Relaxed surfaces of FeTiCo2 (Fm-3m)

Miller indices refer to the conventional cell with roughly a = 5.8 Å. A slab's termination, or an adsorbate's site, needn't be the most stable one. Unless it was free, the lattice is the bulk crystal's, which may come from another functional.

A (110) slab (10 Co, 5 Fe and 5 Ti atoms, net moment 25.2 μB), relaxed in r2SCAN:
20
Lattice="4.1172 0 0 0 5.8225 0 0 0 22.9343" pbc="T T F"
Ti 0 2.911 7.26
Fe 0 0 7.384
Co 2.059 1.405 7.497
Co 2.059 4.418 7.497
Ti 2.059 0 9.434
Co 0 1.478 9.407
Fe 2.059 2.911 9.368
Co 0 4.345 9.407
Fe 0 0 11.467
Co 2.059 1.466 11.467
Ti 0 2.911 11.467
Co 2.059 4.357 11.467
Ti 2.059 0 13.5
Co 0 1.478 13.528
Co 0 4.345 13.528
Fe 2.059 2.911 13.566
Co 2.059 1.405 15.437
Co 2.059 4.418 15.437
Fe 0 0 15.55
Ti 0 2.911 15.674

A (331) slab (32 Co, 16 Fe and 16 Ti atoms, net moment 83.8 μB), relaxed in r2SCAN:
64
Lattice="4.1172 0 0 0 17.9463 0 0 0 25.3863" pbc="T T F"
Ti 0 2.785 7.481
Co 2.059 1.393 7.88
Co 0 10.32 7.869
Fe 2.059 8.913 8.142
Fe 0 17.937 8.068
Co 0 7.609 8.516
Co 2.059 16.62 8.489
Ti 2.059 6.112 8.57
Ti 0 15.109 8.6
Co 0 4.715 9.1
Co 2.059 13.678 9.125
Fe 2.059 3.351 9.272
Fe 0 12.292 9.358
Co 2.059 10.902 9.631
Co 0 1.907 9.703
Ti 2.059 0.484 10.074
Ti 0 9.464 10.055
Co 2.059 7.995 10.369
Co 0 16.982 10.364
Fe 2.059 15.569 10.642
Fe 0 6.615 10.679
Co 2.059 5.216 10.98
Co 0 14.186 10.996
Ti 2.059 12.754 11.342
Ti 0 3.781 11.357
Co 2.059 2.367 11.713
Co 0 11.351 11.708
Fe 2.059 9.921 12.014
Fe 0 0.939 12.056
Co 0 8.501 12.379
Co 2.059 17.466 12.378
Ti 2.059 7.084 12.703
Ti 0 16.057 12.683
Co 0 5.675 13.008
Co 2.059 14.64 13.007
Fe 2.059 4.256 13.331
Fe 0 13.22 13.373
Co 0 2.828 13.674
Co 2.059 11.791 13.679
Ti 2.059 1.414 14.029
Ti 0 10.387 14.044
Co 2.059 8.955 14.39
Co 0 17.925 14.406
Fe 0 7.572 14.744
Fe 2.059 16.527 14.708
Co 2.059 6.159 15.022
Co 0 15.146 15.018
Ti 0 4.711 15.313
Ti 2.059 13.677 15.332
Co 2.059 3.288 15.683
Co 0 12.239 15.756
Fe 2.059 10.849 16.028
Fe 0 1.844 16.114
Co 2.059 0.48 16.286
Co 0 9.463 16.261
Ti 2.059 8.032 16.786
Ti 0 17.029 16.817
Co 0 6.522 16.897
Co 2.059 15.532 16.871
Fe 0 14.228 17.245
Fe 2.059 5.204 17.318
Co 0 3.802 17.506
Co 2.059 12.822 17.518
Ti 2.059 2.41 17.905

A (111) slab (8 Co, 4 Fe and 4 Ti atoms, net moment 22.1 μB), relaxed in r2SCAN with the first 6 atoms held:
16
Lattice="4.1172 0 0 -2.0586 3.5656 0 0 0 27.3062" pbc="T T F"
Fe 0 2.377 11.552
Co 2.059 1.189 12.392
Ti 0 0 13.233
Co 0 2.377 14.073
Fe 2.059 1.189 14.914
Co 0 0 15.754
Co 2.059 1.189 7.526
Fe 0 0 8.261
Co 0 2.377 8.975
Ti 2.059 1.189 9.863
Co 0 0 10.719
Ti 0 2.377 16.58
Co 2.059 1.189 17.461
Fe 0 0 18.371
Co 0 2.377 19.009
Ti 2.059 1.189 19.832

A (211) slab (18 Co, 9 Fe and 9 Ti atoms, net moment 48.1 μB), relaxed in r2SCAN:
36
Lattice="4.1172 0 0 0 10.0849 0 0 0 24.2082" pbc="T T F"
Ti 0 1.731 7.432
Co 0 4.235 7.522
Fe 0 6.758 7.501
Co 0 9.2 7.547
Ti 2.059 8.385 8.449
Fe 2.059 3.371 8.459
Co 2.059 5.858 8.55
Co 2.059 0.865 8.564
Co 0 2.493 9.71
Ti 0 5.014 9.746
Fe 0 10.063 9.722
Co 0 7.549 9.756
Ti 2.059 1.679 10.902
Co 2.059 4.189 10.937
Fe 2.059 6.714 10.912
Co 2.059 9.225 10.905
Co 0 0.843 12.094
Fe 0 3.362 12.104
Co 0 5.88 12.114
Ti 0 8.404 12.104
Fe 2.059 0.009 13.296
Co 2.059 2.535 13.271
Ti 2.059 5.044 13.307
Co 2.059 7.583 13.304
Ti 0 1.71 14.462
Co 0 4.23 14.498
Fe 0 6.745 14.486
Co 0 9.259 14.452
Co 2.059 5.859 15.644
Co 2.059 0.865 15.658
Fe 2.059 3.353 15.749
Ti 2.059 8.423 15.759
Co 0 2.488 16.686
Co 0 7.609 16.662
Fe 0 10.05 16.707
Ti 0 4.993 16.776
